Relaxed structures from a DFT study of HCl adsorbed on bare Al(111)

They can include metastable forms and reference structures, such as a clean host or a free molecule. Learned potentials proposed many of the starting structures, and made any amorphous part.

A slab (Al64ClH), relaxed in r2SCAN+rVV10 with the first 32 atoms held:
66
Lattice="11.281 0 0 -5.6405 9.7697 0 0 0 24" pbc="T T F"
Al 0 1.628 5
Al 2.82 1.628 5
Al 5.641 1.628 5
Al 8.461 1.628 5
Al -1.41 4.071 5
Al 1.41 4.071 5
Al 4.23 4.071 5
Al 7.051 4.071 5
Al -2.82 6.513 5
Al 0 6.513 5
Al 2.82 6.513 5
Al 5.641 6.513 5
Al -4.23 8.956 5
Al -1.41 8.956 5
Al 1.41 8.956 5
Al 4.23 8.956 5
Al 1.41 0.814 7.303
Al 4.23 0.814 7.303
Al 7.051 0.814 7.303
Al 9.871 0.814 7.303
Al 0 3.257 7.303
Al 2.82 3.257 7.303
Al 5.641 3.257 7.303
Al 8.461 3.257 7.303
Al -1.41 5.699 7.303
Al 1.41 5.699 7.303
Al 4.23 5.699 7.303
Al 7.051 5.699 7.303
Al -2.82 8.141 7.303
Al 0 8.141 7.303
Al 2.82 8.141 7.303
Al 5.641 8.141 7.303
Al 2.807 0.008 9.621
Al 5.627 0.008 9.62
Al 8.448 0.007 9.621
Al 11.268 0.008 9.623
Al 1.398 2.45 9.621
Al 4.217 2.451 9.622
Al 7.038 2.45 9.619
Al 9.859 2.45 9.621
Al -0.013 4.892 9.621
Al 2.807 4.893 9.625
Al 5.626 4.892 9.622
Al 8.448 4.893 9.621
Al -1.425 7.336 9.618
Al 1.398 7.335 9.621
Al 4.218 7.335 9.621
Al 7.038 7.335 9.621
Al 5.622 1.639 11.948
Al 8.443 1.639 11.947
Al 7.032 4.081 11.949
Al -2.839 6.525 11.95
Al -0.022 6.526 11.938
Al 2.803 6.525 11.948
Al -1.429 8.966 11.949
Al 1.391 8.965 11.95
Al -0.018 1.639 11.953
Al 2.803 1.639 11.951
Al -1.428 4.082 11.951
Al 1.392 4.08 11.95
Al 4.212 4.082 11.955
Al 5.623 6.523 11.951
Al -4.249 8.967 11.952
Al 4.212 8.966 11.953
H 1.403 5.723 14.381
Cl 1.272 5.813 15.67

A slab (Al64ClH), relaxed in r2SCAN+rVV10 with the first 32 atoms held:
66
Lattice="11.281 0 0 -5.6405 9.7697 0 0 0 24" pbc="T T F"
Al 0 1.628 5
Al 2.82 1.628 5
Al 5.641 1.628 5
Al 8.461 1.628 5
Al -1.41 4.071 5
Al 1.41 4.071 5
Al 4.23 4.071 5
Al 7.051 4.071 5
Al -2.82 6.513 5
Al 0 6.513 5
Al 2.82 6.513 5
Al 5.641 6.513 5
Al -4.23 8.956 5
Al -1.41 8.956 5
Al 1.41 8.956 5
Al 4.23 8.956 5
Al 1.41 0.814 7.303
Al 4.23 0.814 7.303
Al 7.051 0.814 7.303
Al 9.871 0.814 7.303
Al 0 3.257 7.303
Al 2.82 3.257 7.303
Al 5.641 3.257 7.303
Al 8.461 3.257 7.303
Al -1.41 5.699 7.303
Al 1.41 5.699 7.303
Al 4.23 5.699 7.303
Al 7.051 5.699 7.303
Al -2.82 8.141 7.303
Al 0 8.141 7.303
Al 2.82 8.141 7.303
Al 5.641 8.141 7.303
Al 2.807 0.006 9.622
Al 5.627 0.007 9.623
Al 8.447 0.007 9.622
Al 11.268 0.007 9.621
Al 4.217 2.45 9.62
Al 7.037 2.45 9.622
Al 9.858 2.449 9.62
Al 1.397 2.45 9.622
Al -0.014 4.893 9.622
Al 2.806 4.892 9.622
Al 5.627 4.892 9.621
Al 8.447 4.892 9.624
Al -1.423 7.334 9.623
Al 1.397 7.334 9.621
Al 4.218 7.334 9.621
Al 7.037 7.335 9.62
Al 2.802 1.638 11.95
Al -1.43 4.078 11.946
Al -2.842 6.524 11.946
Al -0.018 6.524 11.949
Al -0.018 1.638 11.951
Al 5.622 1.638 11.951
Al 8.442 1.638 11.951
Al 1.391 4.081 11.953
Al 4.211 4.081 11.95
Al 7.033 4.081 11.955
Al 2.802 6.522 11.951
Al 5.622 6.523 11.951
Al -4.249 8.965 11.952
Al -1.429 8.964 11.955
Al 1.392 8.965 11.952
Al 4.212 8.965 11.951
H -1.454 5.66 14.387
Cl -1.454 5.675 15.686

A slab (Al64ClH), relaxed in r2SCAN+rVV10 with the first 32 atoms held:
66
Lattice="11.281 0 0 -5.6405 9.7697 0 0 0 24" pbc="T T F"
Al 0 1.628 5
Al 2.82 1.628 5
Al 5.641 1.628 5
Al 8.461 1.628 5
Al -1.41 4.071 5
Al 1.41 4.071 5
Al 4.23 4.071 5
Al 7.051 4.071 5
Al -2.82 6.513 5
Al 0 6.513 5
Al 2.82 6.513 5
Al 5.641 6.513 5
Al -4.23 8.956 5
Al -1.41 8.956 5
Al 1.41 8.956 5
Al 4.23 8.956 5
Al 1.41 0.814 7.303
Al 4.23 0.814 7.303
Al 7.051 0.814 7.303
Al 9.871 0.814 7.303
Al 0 3.257 7.303
Al 2.82 3.257 7.303
Al 5.641 3.257 7.303
Al 8.461 3.257 7.303
Al -1.41 5.699 7.303
Al 1.41 5.699 7.303
Al 4.23 5.699 7.303
Al 7.051 5.699 7.303
Al -2.82 8.141 7.303
Al 0 8.141 7.303
Al 2.82 8.141 7.303
Al 5.641 8.141 7.303
Al 2.807 0.008 9.621
Al 5.627 0.008 9.62
Al 8.448 0.007 9.621
Al 11.268 0.007 9.623
Al 1.397 2.45 9.621
Al 9.859 2.45 9.621
Al 4.217 2.451 9.622
Al 7.037 2.45 9.619
Al -0.012 4.892 9.62
Al 2.807 4.892 9.625
Al 5.626 4.892 9.622
Al 8.447 4.893 9.62
Al -1.425 7.336 9.617
Al 1.398 7.334 9.62
Al 4.218 7.335 9.622
Al 7.037 7.335 9.621
Al 5.622 1.639 11.948
Al 8.443 1.639 11.947
Al -1.428 4.082 11.949
Al 7.032 4.081 11.948
Al -2.84 6.524 11.949
Al -0.023 6.526 11.935
Al -1.43 8.966 11.949
Al 1.391 8.965 11.949
Al -0.018 1.639 11.953
Al 2.802 1.639 11.951
Al 1.392 4.08 11.95
Al 4.212 4.081 11.955
Al 2.803 6.524 11.951
Al 5.622 6.523 11.952
Al -4.249 8.966 11.952
Al 4.212 8.966 11.953
H 1.386 5.712 14.384
Cl 1.175 5.827 15.66

A slab (Al64ClH), relaxed in r2SCAN+rVV10 with the first 32 atoms held:
66
Lattice="11.281 0 0 -5.6405 9.7697 0 0 0 24" pbc="T T F"
Al 0 1.628 5
Al 2.82 1.628 5
Al 5.641 1.628 5
Al 8.461 1.628 5
Al -1.41 4.071 5
Al 1.41 4.071 5
Al 4.23 4.071 5
Al 7.051 4.071 5
Al -2.82 6.513 5
Al 0 6.513 5
Al 2.82 6.513 5
Al 5.641 6.513 5
Al -4.23 8.956 5
Al -1.41 8.956 5
Al 1.41 8.956 5
Al 4.23 8.956 5
Al 1.41 0.814 7.303
Al 4.23 0.814 7.303
Al 7.051 0.814 7.303
Al 9.871 0.814 7.303
Al 0 3.257 7.303
Al 2.82 3.257 7.303
Al 5.641 3.257 7.303
Al 8.461 3.257 7.303
Al -1.41 5.699 7.303
Al 1.41 5.699 7.303
Al 4.23 5.699 7.303
Al 7.051 5.699 7.303
Al -2.82 8.141 7.303
Al 0 8.141 7.303
Al 2.82 8.141 7.303
Al 5.641 8.141 7.303
Al 2.806 0.007 9.624
Al 5.627 0.008 9.622
Al 8.448 0.007 9.621
Al 11.269 0.007 9.623
Al 1.397 2.449 9.622
Al 4.218 2.449 9.622
Al 9.858 2.45 9.621
Al 7.037 2.45 9.623
Al -0.013 4.892 9.617
Al 2.808 4.892 9.621
Al 5.628 4.893 9.622
Al 8.447 4.893 9.621
Al -1.425 7.336 9.622
Al 1.398 7.335 9.618
Al 4.218 7.335 9.622
Al 7.037 7.336 9.623
Al -0.019 1.639 11.95
Al 8.442 1.639 11.949
Al -1.428 4.083 11.949
Al 1.391 4.082 11.949
Al -0.017 6.523 11.938
Al 2.801 6.524 11.949
Al 1.391 8.966 11.949
Al 2.801 1.639 11.953
Al 5.621 1.639 11.954
Al 4.212 4.081 11.95
Al 7.032 4.083 11.954
Al -2.84 6.525 11.951
Al 5.622 6.525 11.953
Al -4.251 8.967 11.955
Al -1.43 8.966 11.952
Al 4.211 8.966 11.95
H -1.493 7.392 14.451
Cl -1.223 7.189 15.702

A slab (Al64ClH), relaxed in r2SCAN+rVV10 with the first 32 atoms held:
66
Lattice="11.281 0 0 -5.6405 9.7697 0 0 0 24" pbc="T T F"
Al 0 1.628 5
Al 2.82 1.628 5
Al 5.641 1.628 5
Al 8.461 1.628 5
Al -1.41 4.071 5
Al 1.41 4.071 5
Al 4.23 4.071 5
Al 7.051 4.071 5
Al -2.82 6.513 5
Al 0 6.513 5
Al 2.82 6.513 5
Al 5.641 6.513 5
Al -4.23 8.956 5
Al -1.41 8.956 5
Al 1.41 8.956 5
Al 4.23 8.956 5
Al 1.41 0.814 7.303
Al 4.23 0.814 7.303
Al 7.051 0.814 7.303
Al 9.871 0.814 7.303
Al 0 3.257 7.303
Al 2.82 3.257 7.303
Al 5.641 3.257 7.303
Al 8.461 3.257 7.303
Al -1.41 5.699 7.303
Al 1.41 5.699 7.303
Al 4.23 5.699 7.303
Al 7.051 5.699 7.303
Al -2.82 8.141 7.303
Al 0 8.141 7.303
Al 2.82 8.141 7.303
Al 5.641 8.141 7.303
Al -0.004 0.014 9.603
Al 2.809 0.007 9.601
Al 5.62 0 9.612
Al 8.445 0.006 9.608
Al 1.409 2.483 9.625
Al 4.23 2.451 9.597
Al 7.036 2.455 9.602
Al 9.857 2.462 9.602
Al -2.828 4.903 9.621
Al 5.629 4.893 9.616
Al -4.231 7.333 9.609
Al -1.432 7.338 9.609
Al 1.392 7.326 9.649
Al 4.239 7.332 9.596
Al 0.019 4.894 9.667
Al 2.784 4.886 9.653
Al -0.023 1.608 11.888
Al 2.833 1.599 11.889
Al 5.633 1.632 11.926
Al 8.447 1.64 11.93
Al -1.416 4.08 11.921
Al 4.223 4.077 11.91
Al 7.043 4.08 11.94
Al -2.847 6.527 11.95
Al 5.657 6.518 11.936
Al -0.074 6.559 11.934
Al 2.877 6.56 11.918
Al -4.238 8.95 11.929
Al -1.429 8.965 11.945
Al 1.394 8.977 11.925
Al 4.232 8.967 11.933
Al 1.403 3.983 12.38
H 1.423 5.905 12.782
Cl 1.437 3.763 14.553

A slab (Al64ClH), relaxed in rev-vdW-DF2 with the first 32 atoms held:
66
Lattice="11.4311 0 0 -5.7155 9.8996 0 0 0 24.3192" pbc="T T F"
Al 0 1.65 5.066
Al 2.857 1.65 5.066
Al 5.716 1.65 5.066
Al 8.573 1.65 5.066
Al -1.429 4.125 5.066
Al 1.429 4.125 5.066
Al 4.286 4.125 5.066
Al 7.145 4.125 5.066
Al -2.857 6.6 5.066
Al 0 6.6 5.066
Al 2.857 6.6 5.066
Al 5.716 6.6 5.066
Al -4.286 9.075 5.066
Al -1.429 9.075 5.066
Al 1.429 9.075 5.066
Al 4.286 9.075 5.066
Al 1.429 0.825 7.4
Al 4.286 0.825 7.4
Al 7.145 0.825 7.4
Al 10.002 0.825 7.4
Al 0 3.3 7.4
Al 2.858 3.3 7.4
Al 5.716 3.3 7.4
Al 8.573 3.3 7.4
Al -1.429 5.775 7.4
Al 1.429 5.775 7.4
Al 4.286 5.775 7.4
Al 7.145 5.775 7.4
Al -2.857 8.249 7.4
Al 0 8.249 7.4
Al 2.858 8.249 7.4
Al 5.716 8.249 7.4
Al 1.439 2.467 9.749
Al 7.154 2.469 9.749
Al 0.009 4.944 9.75
Al -1.422 7.421 9.748
Al 1.438 7.42 9.75
Al 4.298 7.42 9.749
Al -1.419 2.469 9.751
Al 4.296 2.47 9.752
Al -2.849 4.945 9.751
Al 2.868 4.944 9.752
Al 5.725 4.944 9.752
Al -4.277 7.419 9.752
Al -5.706 9.894 9.753
Al -2.848 9.894 9.752
Al 0.009 9.894 9.75
Al 2.868 9.894 9.751
Al 0.022 1.637 12.123
Al 2.881 1.637 12.122
Al 5.738 1.637 12.119
Al 8.595 1.637 12.118
Al -1.407 4.113 12.12
Al 1.45 4.109 12.112
Al 4.309 4.112 12.124
Al 7.166 4.112 12.12
Al -2.838 6.588 12.122
Al 0.015 6.591 12.105
Al 2.882 6.589 12.113
Al 5.738 6.586 12.123
Al -4.266 9.062 12.124
Al -1.409 9.063 12.121
Al 1.45 9.061 12.12
Al 4.309 9.062 12.123
H 1.499 5.728 14.473
Cl 1.439 5.751 15.786

A slab (Al64ClH), relaxed in vdW-DF2 with the first 32 atoms held:
66
Lattice="11.5698 0 0 -5.7849 10.0198 0 0 0 24.6144" pbc="T T F"
Al 0 1.67 5.128
Al 2.892 1.67 5.128
Al 5.785 1.67 5.128
Al 8.678 1.67 5.128
Al -1.446 4.175 5.128
Al 1.446 4.175 5.128
Al 4.338 4.175 5.128
Al 7.231 4.175 5.128
Al -2.892 6.68 5.128
Al 0 6.68 5.128
Al 2.892 6.68 5.128
Al 5.785 6.68 5.128
Al -4.338 9.185 5.128
Al -1.446 9.185 5.128
Al 1.446 9.185 5.128
Al 4.338 9.185 5.128
Al 1.446 0.835 7.49
Al 4.338 0.835 7.49
Al 7.231 0.835 7.49
Al 10.124 0.835 7.49
Al 0 3.34 7.49
Al 2.892 3.34 7.49
Al 5.785 3.34 7.49
Al 8.678 3.34 7.49
Al -1.446 5.845 7.49
Al 1.446 5.845 7.49
Al 4.338 5.845 7.49
Al 7.231 5.845 7.49
Al -2.892 8.349 7.49
Al 0 8.349 7.49
Al 2.892 8.349 7.49
Al 5.785 8.349 7.49
Al -1.421 2.49 9.87
Al 1.47 2.489 9.868
Al 4.363 2.491 9.869
Al 7.256 2.49 9.867
Al -2.869 4.996 9.869
Al 0.023 4.996 9.869
Al 2.917 4.996 9.87
Al 5.809 4.996 9.869
Al -4.314 7.501 9.871
Al -1.425 7.502 9.868
Al 1.47 7.501 9.869
Al 4.365 7.502 9.868
Al -5.761 10.005 9.873
Al -2.869 10.005 9.871
Al 0.024 10.006 9.869
Al 2.918 10.005 9.87
Al 0.041 1.646 12.282
Al 2.935 1.647 12.28
Al 5.827 1.646 12.275
Al 8.72 1.645 12.275
Al 1.486 4.148 12.266
Al 4.381 4.15 12.279
Al -1.405 4.152 12.278
Al 7.273 4.15 12.276
Al -2.854 6.657 12.28
Al 0.034 6.66 12.265
Al 2.935 6.657 12.268
Al 5.826 6.654 12.281
Al -4.299 9.162 12.282
Al -1.407 9.163 12.279
Al 1.487 9.16 12.278
Al 4.38 9.161 12.283
H 1.667 5.682 14.865
Cl 1.651 5.693 16.168

A slab (Al64ClH), relaxed in rev-vdW-DF2 with the first 32 atoms held:
66
Lattice="11.4311 0 0 -5.7155 9.8996 0 0 0 24.3192" pbc="T T F"
Al 0 1.65 5.066
Al 2.857 1.65 5.066
Al 5.716 1.65 5.066
Al 8.573 1.65 5.066
Al -1.429 4.125 5.066
Al 1.429 4.125 5.066
Al 4.286 4.125 5.066
Al 7.145 4.125 5.066
Al -2.857 6.6 5.066
Al 0 6.6 5.066
Al 2.857 6.6 5.066
Al 5.716 6.6 5.066
Al -4.286 9.075 5.066
Al -1.429 9.075 5.066
Al 1.429 9.075 5.066
Al 4.286 9.075 5.066
Al 1.429 0.825 7.4
Al 4.286 0.825 7.4
Al 7.145 0.825 7.4
Al 10.002 0.825 7.4
Al 0 3.3 7.4
Al 2.858 3.3 7.4
Al 5.716 3.3 7.4
Al 8.573 3.3 7.4
Al -1.429 5.775 7.4
Al 1.429 5.775 7.4
Al 4.286 5.775 7.4
Al 7.145 5.775 7.4
Al -2.857 8.249 7.4
Al 0 8.249 7.4
Al 2.858 8.249 7.4
Al 5.716 8.249 7.4
Al 2.856 0.005 9.729
Al -1.43 2.477 9.732
Al 4.292 2.472 9.731
Al 7.152 2.475 9.733
Al 0.033 4.931 9.741
Al 5.71 4.95 9.729
Al -2.85 4.984 9.748
Al -1.454 7.401 9.748
Al 1.427 7.425 9.732
Al 4.296 7.424 9.748
Al -5.71 9.892 9.748
Al 0.004 9.893 9.733
Al 2.866 9.895 9.746
Al 1.433 2.511 9.758
Al 2.828 4.929 9.758
Al -4.252 7.405 9.754
Al -1.407 4.116 12.049
Al 0.018 6.585 12.049
Al 0.012 1.645 12.073
Al 2.88 1.647 12.077
Al 5.736 1.638 12.089
Al 8.59 1.64 12.101
Al 4.3 4.107 12.077
Al 7.157 4.119 12.059
Al 2.868 6.591 12.073
Al 5.733 6.584 12.076
Al -4.264 9.067 12.076
Al -1.418 9.067 12.059
Al 1.446 9.065 12.101
Al 4.302 9.066 12.123
Al 1.454 4.11 12.541
Al -2.84 6.59 12.515
H 1.458 4.109 14.159
Cl -2.836 6.588 14.705

A slab (Al64ClH), relaxed in vdW-DF2 with the first 32 atoms held:
66
Lattice="11.5698 0 0 -5.7849 10.0198 0 0 0 24.6144" pbc="T T F"
Al 0 1.67 5.128
Al 2.892 1.67 5.128
Al 5.785 1.67 5.128
Al 8.678 1.67 5.128
Al -1.446 4.175 5.128
Al 1.446 4.175 5.128
Al 4.338 4.175 5.128
Al 7.231 4.175 5.128
Al -2.892 6.68 5.128
Al 0 6.68 5.128
Al 2.892 6.68 5.128
Al 5.785 6.68 5.128
Al -4.338 9.185 5.128
Al -1.446 9.185 5.128
Al 1.446 9.185 5.128
Al 4.338 9.185 5.128
Al 1.446 0.835 7.49
Al 4.338 0.835 7.49
Al 7.231 0.835 7.49
Al 10.124 0.835 7.49
Al 0 3.34 7.49
Al 2.892 3.34 7.49
Al 5.785 3.34 7.49
Al 8.678 3.34 7.49
Al -1.446 5.845 7.49
Al 1.446 5.845 7.49
Al 4.338 5.845 7.49
Al 7.231 5.845 7.49
Al -2.892 8.349 7.49
Al 0 8.349 7.49
Al 2.892 8.349 7.49
Al 5.785 8.349 7.49
Al 1.46 2.534 9.845
Al -2.874 5.041 9.844
Al 0.037 4.989 9.847
Al 2.874 4.984 9.845
Al -4.3 7.493 9.85
Al -1.464 7.483 9.844
Al -1.43 2.501 9.87
Al 4.357 2.494 9.874
Al 7.252 2.496 9.863
Al 5.802 5 9.868
Al 1.458 7.503 9.87
Al 4.362 7.507 9.873
Al -5.766 10.004 9.873
Al -2.876 10.01 9.868
Al 0.018 10.006 9.863
Al 2.916 10.006 9.878
Al 0.062 1.686 12.242
Al -1.372 4.177 12.233
Al 7.31 4.189 12.237
Al 0.035 6.615 12.233
Al 2.909 6.618 12.242
Al -1.419 9.11 12.237
Al 5.834 1.641 12.266
Al 8.732 1.646 12.278
Al 2.927 1.669 12.256
Al 4.357 4.146 12.256
Al 5.863 6.65 12.255
Al -4.274 9.132 12.255
Al 1.494 9.15 12.278
Al 4.385 9.158 12.289
Al 1.527 4.128 13.059
Al -2.845 6.653 13.076
H 1.524 4.13 14.657
Cl -2.797 6.625 15.268
